Relaxed surfaces of LaPd5Cu2 (I4/mmm)

Miller indices refer to the conventional cell with roughly a = 4.2 Å, c = 14.3 Å. A slab's termination, or an adsorbate's site, needn't be the most stable one. Unless it was free, the lattice is the bulk crystal's, which may come from another functional.

A (114) slab (8 Cu, 4 La and 20 Pd atoms), relaxed in RPBE:
32
Lattice="6.1033 0 0 3.0517 9.4719 0 0 0 22.9997" pbc="T T F"
Pd 1.552 0.965 7.921
Pd 4.551 0.965 7.921
La 6.103 3.576 7.856
Cu 6.103 8.181 7.983
Cu 3.052 8.293 8.062
Pd 3.052 3.578 8.15
Pd 4.547 6.053 8.25
Pd 7.66 6.053 8.25
Pd 4.59 8.445 10.159
Pd 7.616 8.445 10.159
Pd 6.103 1.627 10.283
Cu 6.103 6.339 10.336
La 3.052 1.571 10.373
Cu 3.052 6.244 10.392
Pd 1.462 4.139 10.49
Pd 4.641 4.139 10.49
Pd 4.641 6.579 12.509
Pd 7.566 6.579 12.509
Cu 3.052 4.475 12.607
La 3.052 9.147 12.627
Cu 6.103 4.379 12.664
Pd 6.103 9.091 12.717
Pd 1.513 2.273 12.841
Pd 4.59 2.273 12.841
Pd 1.557 4.665 14.75
Pd 4.547 4.665 14.75
Pd 3.052 7.141 14.85
Cu 3.052 2.425 14.937
Cu 6.103 2.537 15.017
Pd 1.5 0.281 15.079
Pd 4.604 0.281 15.079
La 6.103 7.142 15.144

A (114) slab with O added as an adsorbate (8 Cu, 4 La, 1 O and 20 Pd atoms), relaxed in RPBE with the first 16 atoms held:
33
Lattice="6.1033 0 0 3.0517 9.4719 0 0 0 22.9997" pbc="T T F"
La 6.103 3.576 6.606
Pd 1.552 0.965 6.671
Pd 4.551 0.965 6.671
Cu 6.103 8.181 6.733
Cu 3.052 8.293 6.812
Pd 3.052 3.578 6.9
Pd 4.547 6.053 7
Pd 7.66 6.053 7
Pd 4.59 8.445 8.909
Pd 7.616 8.445 8.909
Pd 6.103 1.627 9.033
La 3.052 1.571 9.123
Cu 3.052 6.244 9.142
Cu 6.103 6.339 9.086
Pd 1.462 4.139 9.24
Pd 4.641 4.139 9.24
Cu 3.06 4.514 11.32
Pd 4.651 6.619 11.264
Pd 7.569 6.629 11.294
Cu 6.111 4.417 11.406
La 3.054 9.15 11.401
Pd 6.1 9.13 11.487
Pd 1.493 2.272 11.569
Pd 4.592 2.304 11.566
Pd 1.598 4.672 13.449
Pd 4.54 4.665 13.474
Pd 2.997 7.078 13.64
Cu 3.022 2.49 13.654
Cu 6.129 2.622 13.732
Pd 4.595 0.414 13.783
Pd 1.477 0.432 13.891
La 6.154 7.154 14.199
O 4.366 8.058 14.955

A (114) slab with O added as an adsorbate (8 Cu, 4 La, 1 O and 20 Pd atoms), relaxed in RPBE with the first 16 atoms held:
33
Lattice="6.1033 0 0 3.0517 9.4719 0 0 0 22.9997" pbc="T T F"
La 6.103 3.576 6.606
Pd 1.552 0.965 6.671
Pd 4.551 0.965 6.671
Cu 6.103 8.181 6.733
Cu 3.052 8.293 6.812
Pd 3.052 3.578 6.9
Pd 4.547 6.053 7
Pd 7.66 6.053 7
Pd 4.59 8.445 8.909
Pd 7.616 8.445 8.909
Pd 6.103 1.627 9.033
La 3.052 1.571 9.123
Cu 3.052 6.244 9.142
Cu 6.103 6.339 9.086
Pd 1.462 4.139 9.24
Pd 4.641 4.139 9.24
Cu 3.051 4.476 11.301
Pd 4.648 6.595 11.265
Pd 7.56 6.596 11.265
Cu 6.105 4.398 11.423
La 3.053 9.124 11.412
Pd 6.104 9.123 11.45
Pd 1.49 2.264 11.564
Pd 4.616 2.265 11.559
Pd 1.629 4.639 13.468
Pd 4.475 4.644 13.467
Cu 3.059 2.426 13.629
Pd 3.05 7.151 13.594
Cu 6.098 2.619 13.71
Pd 1.396 0.424 13.955
Pd 4.711 0.419 13.956
La 6.102 6.999 14.12
O 6.104 8.987 14.9

A (114) slab with CO added as an adsorbate (1 C, 8 Cu, 4 La, 1 O and 20 Pd atoms), relaxed in RPBE with the first 16 atoms held:
34
Lattice="6.1033 0 0 3.0517 9.4719 0 0 0 22.9997" pbc="T T F"
La 6.103 3.576 6.606
Pd 1.552 0.965 6.671
Pd 4.551 0.965 6.671
Cu 6.103 8.181 6.733
Cu 3.052 8.293 6.812
Pd 3.052 3.578 6.9
Pd 4.547 6.053 7
Pd 7.66 6.053 7
Pd 4.59 8.445 8.909
Pd 7.616 8.445 8.909
Pd 6.103 1.627 9.033
La 3.052 1.571 9.123
Cu 3.052 6.244 9.142
Cu 6.103 6.339 9.086
Pd 1.462 4.139 9.24
Pd 4.641 4.139 9.24
Cu 3.051 4.474 11.314
Pd 4.644 6.59 11.278
Pd 7.566 6.59 11.275
La 3.051 9.158 11.331
Cu 6.104 4.371 11.421
Pd 6.103 9.097 11.548
Pd 1.51 2.256 11.622
Pd 4.593 2.254 11.62
Pd 1.602 4.665 13.487
Pd 4.5 4.663 13.485
Cu 3.053 2.377 13.707
Pd 3.052 7.204 13.693
Cu 6.102 2.597 13.78
Pd 1.449 0.267 13.921
Pd 4.655 0.268 13.926
La 6.104 6.985 13.919
C 3.052 8.787 15.112
O 3.058 8.67 16.304

A (114) slab with CO added as an adsorbate (1 C, 8 Cu, 4 La, 1 O and 20 Pd atoms), relaxed in RPBE with the first 16 atoms held:
34
Lattice="6.1033 0 0 3.0517 9.4719 0 0 0 22.9997" pbc="T T F"
La 6.103 3.576 6.606
Pd 1.552 0.965 6.671
Pd 4.551 0.965 6.671
Cu 6.103 8.181 6.733
Cu 3.052 8.293 6.812
Pd 3.052 3.578 6.9
Pd 4.547 6.053 7
Pd 7.66 6.053 7
Pd 4.59 8.445 8.909
Pd 7.616 8.445 8.909
Pd 6.103 1.627 9.033
La 3.052 1.571 9.123
Cu 3.052 6.244 9.142
Cu 6.103 6.339 9.086
Pd 1.462 4.139 9.24
Pd 4.641 4.139 9.24
Pd 4.644 6.558 11.249
Pd 7.567 6.59 11.275
Cu 3.01 4.475 11.378
La 3.065 9.137 11.368
Pd 4.634 2.304 11.524
Cu 6.186 4.395 11.46
Pd 6.113 9.102 11.464
Pd 1.544 2.268 11.637
Pd 4.575 4.664 13.478
Pd 3.07 7.114 13.604
Cu 3.207 2.344 13.664
Pd 1.643 4.541 13.702
Pd 4.637 0.17 13.847
Pd 1.51 0.285 13.824
Cu 6.013 2.466 13.753
La 6.051 7.18 13.896
C 1.879 4.614 15.592
O 2 4.603 16.746
